Relaxed crystal structures

Ce4Te3S4 (C2/m), relaxed in r2SCAN+rVV10:
{"group": "C2/m", "cell": {"a": 6.972, "b": 14.364, "c": 6.955, "beta": 101.26}, "sites": [["Ce", "8j", 0.2418, 0.3409, 0.7461], ["Te", "2a", 0, 0, 0], ["Te", "4i", 0.3704, 0, 0.6308], ["S", "4g", 0, 0.278, 0], ["S", "4h", 0, 0.216, 0.5]]}

Ce4Te3S4 (C2), relaxed in r2SCAN+rVV10:
{"group": "C2", "cell": {"a": 8.2, "b": 17.462, "c": 4.086, "beta": 90.2}, "sites": [["Ce", "2a", 0, 0, 0], ["Ce", "2a", 0, 0.4851, 0], ["Ce", "4c", 0.2483, 0.6935, 0.525], ["Te", "2b", 0, 0.3419, 0.5], ["Te", "4c", 0.1817, 0.8381, 0.0856], ["S", "2a", 0, 0.1622, 0], ["S", "2a", 0, 0.6515, 0], ["S", "4c", 0.2477, 0.0256, 0.5024]]}

Sc3Te2S2 (R-3m), relaxed in r2SCAN+rVV10:
{"group": "R-3m", "cell": {"a": 3.825, "c": 38.461}, "sites": [["Sc", "3a", 0, 0, 0], ["Sc", "6c", 0, 0, 0.4124], ["S", "6c", 0, 0, 0.2953], ["Te", "6c", 0, 0, 0.1239]]}
